Relaxed structures: Fm-3m NiSi2(111) on P6/mmm BaAg5(0001)

7 cells of NiSi2(111) on 3 of BaAg5(0001), with [12-3] along [1-100]; the film is strained by +0.3% and +0.3% in the plane and −0.1% along its normal. The learned potential PET-MAD placed the film on the substrate, for up to three pairs of terminations. DFT then relaxed up to 6 Å on each side of the interface, with the rest of the substrate held and the rest of the film rigid, and the same atoms of each slab alone.

The strained slab of Fm-3m NiSi2(111) alone (28 Ni and 56 Si atoms), relaxed in r2SCAN+rVV10:
84
Lattice="0 10.0891 0 -8.7374 -5.0446 0 0 0 24" pbc="T T F"
Si -8.298 -2.918 6.684
Si -2.057 -0.756 6.684
Si -5.802 -0.035 6.684
Si -3.305 2.847 6.684
Si -7.05 3.568 6.684
Si -0.809 5.73 6.684
Si -4.554 6.451 6.684
Ni -4.141 -1.476 7.395
Ni -7.885 -0.756 7.395
Ni -1.644 1.406 7.395
Ni -5.389 2.127 7.395
Ni -2.893 5.01 7.395
Ni -6.637 5.73 7.395
Ni -0.396 7.892 7.395
Si -6.224 -2.197 8.088
Si -3.728 0.685 8.088
Si -7.472 1.406 8.088
Si -1.231 3.568 8.088
Si -4.976 4.289 8.088
Si -8.72 5.009 8.088
Si -2.479 7.171 8.088
Si -4.138 -1.471 9.671
Si -7.882 -0.75 9.671
Si -1.641 1.412 9.671
Si -5.386 2.132 9.671
Si -2.889 5.015 9.671
Si -6.634 5.736 9.671
Si -0.393 7.897 9.671
Ni -6.221 -2.188 10.449
Ni -3.725 0.695 10.449
Ni -7.469 1.416 10.449
Ni -1.228 3.578 10.449
Ni -4.973 4.298 10.449
Ni -8.717 5.019 10.449
Ni -2.476 7.181 10.449
Si -8.303 -2.906 11.22
Si -2.062 -0.744 11.22
Si -5.806 -0.024 11.22
Si -3.31 2.859 11.22
Si -7.055 3.579 11.22
Si -0.814 5.741 11.22
Si -4.558 6.462 11.22
Si -6.218 -2.179 12.782
Si -3.721 0.703 12.782
Si -7.466 1.424 12.782
Si -1.225 3.586 12.782
Si -4.969 4.306 12.782
Si -8.714 5.027 12.782
Si -2.473 7.189 12.782
Ni -8.298 -2.9 13.527
Ni -2.057 -0.738 13.527
Ni -5.802 -0.017 13.527
Ni -3.306 2.865 13.527
Ni -7.05 3.586 13.527
Ni -0.809 5.748 13.527
Ni -4.554 6.468 13.527
Si -4.138 -1.458 14.317
Si -7.883 -0.738 14.317
Si -1.641 1.424 14.317
Si -5.386 2.145 14.317
Si -2.89 5.028 14.317
Si -6.634 5.748 14.317
Si -0.393 7.91 14.317
Si -8.298 -2.899 15.89
Si -2.057 -0.737 15.89
Si -5.801 -0.016 15.89
Si -3.305 2.866 15.89
Si -7.05 3.587 15.89
Si -0.809 5.749 15.89
Si -4.553 6.469 15.89
Ni -4.138 -1.458 16.604
Ni -7.883 -0.738 16.604
Ni -1.642 1.424 16.604
Ni -5.386 2.145 16.604
Ni -2.89 5.027 16.604
Ni -6.634 5.748 16.604
Ni -0.393 7.91 16.604
Si -6.219 -2.178 17.359
Si -3.722 0.704 17.359
Si -7.467 1.425 17.359
Si -1.226 3.587 17.359
Si -4.971 4.307 17.359
Si -8.715 5.028 17.359
Si -2.474 7.19 17.359

The interface (45 Ag, 9 Ba, 28 Ni and 56 Si atoms), relaxed in r2SCAN+rVV10:
138
Lattice="0 10.0891 0 -8.7374 -5.0446 0 0 0 38.4" pbc="T T F"
Ag -7.286 -2.521 7.089
Ag -4.372 -2.519 7.09
Ag -2.917 0.004 7.091
Ag -7.285 2.525 7.09
Ag -4.374 2.524 7.089
Ag -1.46 2.525 7.09
Ag -5.829 5.048 7.091
Ag -0.004 5.048 7.091
Ag -1.461 7.569 7.089
Ba -8.736 -5.043 9.186
Ba -5.824 0.001 9.186
Ba -2.912 5.046 9.186
Ag -5.824 -3.359 9.336
Ag -8.733 -1.677 9.336
Ag -2.908 -1.677 9.336
Ag -2.912 1.686 9.336
Ag -5.821 3.367 9.336
Ag 0.001 6.73 9.336
Ag -7.281 -2.522 11.586
Ag -4.369 -2.522 11.586
Ag -2.912 0 11.586
Ag -7.281 2.522 11.586
Ag -4.369 2.522 11.586
Ag -1.456 2.522 11.586
Ag -5.825 5.045 11.586
Ag 0 5.045 11.586
Ag -1.456 7.567 11.586
Ba -5.813 -0.006 13.741
Ba -0.014 10.064 13.743
Ba -2.898 5.045 13.78
Ag -2.939 8.377 13.838
Ag -5.886 -3.373 13.886
Ag -8.707 -1.735 13.904
Ag -8.7 1.643 13.866
Ag -2.909 1.746 13.863
Ag -5.791 3.373 13.879
Ag -2.842 0.043 16.033
Ag -1.457 7.555 16.039
Ag -4.457 -2.444 16.094
Ag -7.196 2.444 16.087
Ag -4.301 2.523 16.175
Ag -5.782 5.048 16.153
Ag -0.081 4.966 16.176
Ag -7.317 -2.517 16.26
Ag -1.449 2.51 16.276
Ba -8.486 4.829 17.975
Ba -5.832 0.061 18.059
Ba -3.102 5.312 18.105
Ag -2.859 -1.502 18.277
Ag -0.093 6.625 18.352
Ag -5.944 -3.124 18.65
Ag -2.723 1.476 18.632
Ag -5.427 3.3 18.621
Ag -0.205 3.259 18.777
Si -5.784 5.151 20.524
Si -7.055 -1.324 20.631
Si -4.508 1.673 20.591
Si -8.181 2.322 20.587
Si -3.232 8.056 20.615
Si -0.765 0.976 20.657
Si -1.883 4.427 20.71
Ni -5.328 -2.746 21.346
Ni -2.851 0.181 21.335
Ni -6.554 0.866 21.415
Ni -4.08 3.789 21.406
Ni -7.843 4.493 21.399
Ni -1.574 6.638 21.411
Ni -0.307 3.033 21.558
Si -4.909 -0.58 22.048
Si -1.18 8.814 22.043
Si -7.387 -3.465 22.117
Si -8.635 0.185 22.12
Si -2.439 2.324 22.107
Si -6.171 3.047 22.09
Si -3.67 5.923 22.065
Si -5.326 -2.742 23.633
Si -2.845 0.153 23.628
Si -6.567 0.871 23.67
Si -4.087 3.769 23.669
Si -7.833 4.479 23.663
Si -1.583 6.647 23.666
Si -0.326 3.037 23.768
Ni -4.909 -0.58 24.438
Ni -1.187 8.818 24.438
Ni -7.392 -3.452 24.476
Ni -8.658 0.177 24.477
Ni -2.436 2.312 24.458
Ni -6.165 3.042 24.456
Ni -3.667 5.932 24.45
Si -6.987 -1.276 25.212
Si -0.758 0.881 25.208
Si -4.508 1.592 25.208
Si -8.252 2.34 25.208
Si -2.011 4.491 25.206
Si -5.74 5.204 25.217
Si -3.252 8.09 25.212
Si -7.412 -3.424 26.781
Si -4.915 -0.541 26.781
Si -8.66 0.179 26.781
Si -2.419 2.341 26.781
Si -6.163 3.062 26.781
Si -3.667 5.945 26.781
Si -1.17 8.827 26.781
Ni -6.996 -1.262 27.525
Ni -0.755 0.9 27.525
Ni -4.5 1.621 27.525
Ni -8.244 2.342 27.525
Ni -2.003 4.503 27.525
Ni -5.748 5.224 27.525
Ni -3.251 8.107 27.525
Si -5.332 -2.703 28.315
Si -2.836 0.18 28.315
Si -6.58 0.901 28.315
Si -0.339 3.063 28.315
Si -4.084 3.783 28.315
Si -7.828 4.504 28.315
Si -1.587 6.666 28.315
Si -6.995 -1.261 29.888
Si -0.754 0.901 29.888
Si -4.499 1.622 29.888
Si -8.244 2.343 29.888
Si -2.003 4.505 29.888
Si -5.747 5.225 29.888
Si -3.251 8.108 29.888
Ni -5.332 -2.703 30.602
Ni -2.836 0.18 30.602
Ni -6.58 0.901 30.602
Ni -0.339 3.062 30.602
Ni -4.084 3.783 30.602
Ni -7.828 4.504 30.602
Ni -1.587 6.666 30.602
Si -7.413 -3.423 31.357
Si -4.916 -0.54 31.357
Si -8.661 0.181 31.357
Si -2.42 2.342 31.357
Si -6.164 3.063 31.357
Si -3.668 5.946 31.357
Si -1.172 8.828 31.357
